Relaxed structures: P63/mmc NbSe2(0001) on R3m MoS2(0001)

7 cells of NbSe2(0001) on 9 of MoS2(0001), with [1-540] along [1-210]; the film is strained by +3.9% and +3.9% in the plane and −2.6% along its normal. The learned potential PET-MAD placed the film on the substrate, for up to three pairs of terminations. DFT then relaxed up to 6 Å on each side of the interface, with the rest of the substrate held and the rest of the film rigid, and the same atoms of each slab alone.

The interface (36 Mo, 14 Nb, 72 S and 28 Se atoms), relaxed in r2SCAN+rVV10:
150
Lattice="9.5327 0 0 -4.7663 8.2555 0 0 0 48" pbc="T T F"
S 1.587 0.926 6.933
S 4.764 0.926 6.933
S 7.942 0.926 6.933
S -0.002 3.678 6.933
S 3.175 3.678 6.933
S 6.353 3.678 6.933
S -1.591 6.43 6.933
S 1.587 6.43 6.933
S 4.764 6.43 6.933
Mo -0.002 0.009 8.487
Mo 3.175 0.009 8.487
Mo 6.353 0.009 8.487
Mo -1.591 2.76 8.487
Mo 1.586 2.76 8.487
Mo 4.764 2.76 8.487
Mo -3.18 5.512 8.487
Mo -0.002 5.512 8.487
Mo 3.175 5.512 8.487
S 1.587 0.927 10.041
S 4.764 0.927 10.041
S 7.942 0.927 10.041
S -0.002 3.679 10.041
S 3.176 3.679 10.041
S 6.353 3.679 10.041
S -1.591 6.431 10.041
S 1.587 6.431 10.041
S 4.764 6.431 10.041
S 0 0 13.076
S 3.178 0 13.076
S 6.355 0 13.076
S -1.589 2.752 13.076
S 1.589 2.752 13.076
S 4.766 2.752 13.076
S -3.178 5.504 13.076
S 0 5.504 13.076
S 3.178 5.504 13.076
Mo 0 1.835 14.63
Mo 3.178 1.835 14.63
Mo 6.355 1.835 14.63
Mo -1.589 4.586 14.63
Mo 1.589 4.586 14.63
Mo 4.766 4.586 14.63
Mo -3.178 7.338 14.63
Mo 0 7.338 14.63
Mo 3.178 7.338 14.63
S 0 0 16.185
S 3.178 0 16.185
S 6.355 0 16.185
S -1.589 2.752 16.185
S 1.589 2.752 16.185
S 4.766 2.752 16.185
S -3.178 5.504 16.185
S 0 5.504 16.185
S 3.178 5.504 16.185
S 0 1.835 19.279
S 3.178 1.835 19.279
S 6.355 1.835 19.279
S -1.589 4.586 19.279
S 1.589 4.586 19.279
S 4.766 4.586 19.279
S -3.178 7.338 19.279
S 0 7.338 19.279
S 3.178 7.338 19.279
Mo 1.589 0.917 20.833
Mo 4.766 0.917 20.833
Mo 7.944 0.917 20.833
Mo 0 3.669 20.833
Mo 3.178 3.669 20.833
Mo 6.355 3.669 20.833
Mo -1.589 6.421 20.833
Mo 1.589 6.421 20.833
Mo 4.766 6.421 20.833
S 0 1.835 22.388
S 3.178 1.835 22.388
S 6.355 1.835 22.388
S -1.589 4.586 22.388
S 1.589 4.586 22.388
S 4.766 4.586 22.388
S -3.178 7.338 22.388
S 0 7.338 22.388
S 3.178 7.338 22.388
S 1.587 0.909 25.42
S 4.771 0.905 25.426
S 7.945 0.914 25.429
S 0.004 3.672 25.421
S 3.189 3.662 25.418
S 6.364 3.664 25.427
S -1.586 6.415 25.428
S 1.598 6.419 25.428
S 4.774 6.414 25.427
Mo 1.594 2.749 26.965
Mo 4.775 2.74 26.974
Mo -1.58 2.751 26.98
Mo -3.171 5.496 26.983
Mo 0.008 5.505 26.979
Mo 3.188 5.495 26.976
Mo -1.59 8.249 26.977
Mo 4.766 8.25 26.978
Mo 1.594 8.25 26.984
S 1.582 0.919 28.519
S 4.762 0.905 28.532
S 7.948 0.92 28.537
S 0.015 3.675 28.523
S 3.187 3.653 28.515
S 6.362 3.66 28.537
S -1.586 6.418 28.539
S 1.604 6.413 28.534
S 4.772 6.412 28.536
Se 2.316 0.581 31.829
Se 5.678 1.81 31.825
Se 6.331 5.327 31.808
Se 0.21 6.479 31.805
Se 3.645 7.67 31.772
Se -0.496 2.936 31.854
Se 2.895 4.168 31.861
Nb 4.374 0.184 33.449
Nb 1.574 2.501 33.446
Nb 4.971 3.76 33.437
Nb -1.161 4.95 33.434
Nb 2.263 6.212 33.45
Nb -3.888 7.314 33.436
Nb 7.691 1.273 33.451
Se -0.481 2.953 35.036
Se 2.912 4.148 35.038
Se 6.335 5.319 35.049
Se 2.299 0.58 35.061
Se 5.671 1.809 35.058
Se 0.211 6.469 35.072
Se 3.655 7.665 35.107
Se 0.232 0.99 38.067
Se 3.637 2.169 38.067
Se 7.041 3.349 38.067
Se 0.913 4.528 38.067
Se 4.318 5.707 38.067
Se -1.81 6.887 38.067
Se 1.594 8.066 38.067
Nb 4.32 0.203 39.664
Nb 7.725 1.382 39.664
Nb 1.597 2.561 39.664
Nb 5.001 3.741 39.664
Nb -1.127 4.92 39.664
Nb 2.278 6.099 39.664
Nb -3.85 7.279 39.664
Se 0.232 0.986 41.282
Se 3.637 2.165 41.282
Se 7.041 3.344 41.282
Se 0.913 4.524 41.282
Se 4.318 5.703 41.282
Se -1.81 6.882 41.282
Se 1.594 8.062 41.282

The strained slab of P63/mmc NbSe2(0001) alone (14 Nb and 28 Se atoms), relaxed in r2SCAN+rVV10:
42
Lattice="9.5327 0 0 -4.7663 8.2555 0 0 0 22.4" pbc="T T F"
Se 2.257 0.593 6.47
Se 5.662 1.774 6.466
Se -0.465 2.95 6.467
Se 2.941 4.132 6.465
Se 6.346 5.31 6.466
Se 0.215 6.49 6.468
Se 3.619 7.67 6.468
Nb 4.306 0.195 8.099
Nb 7.705 1.375 8.099
Nb 1.581 2.559 8.099
Nb 4.984 3.733 8.099
Nb -1.142 4.908 8.099
Nb 2.262 6.088 8.099
Nb -3.87 7.264 8.099
Se 2.256 0.586 9.706
Se 5.661 1.767 9.71
Se -0.466 2.943 9.709
Se 2.94 4.125 9.711
Se 6.345 5.303 9.709
Se 0.215 6.483 9.707
Se 3.619 7.663 9.708
Se 0.177 0.965 12.648
Se 3.582 2.144 12.648
Se 6.986 3.324 12.648
Se 0.858 4.503 12.648
Se 4.262 5.682 12.648
Se -1.866 6.862 12.648
Se 1.539 8.041 12.648
Nb 4.265 0.178 14.245
Nb 7.669 1.357 14.245
Nb 1.541 2.536 14.245
Nb 4.946 3.716 14.245
Nb -1.182 4.895 14.245
Nb 2.222 6.074 14.245
Nb -3.906 7.254 14.245
Se 0.177 0.961 15.862
Se 3.581 2.14 15.862
Se 6.986 3.319 15.862
Se 0.858 4.499 15.862
Se 4.262 5.678 15.862
Se -1.866 6.857 15.862
Se 1.539 8.037 15.862
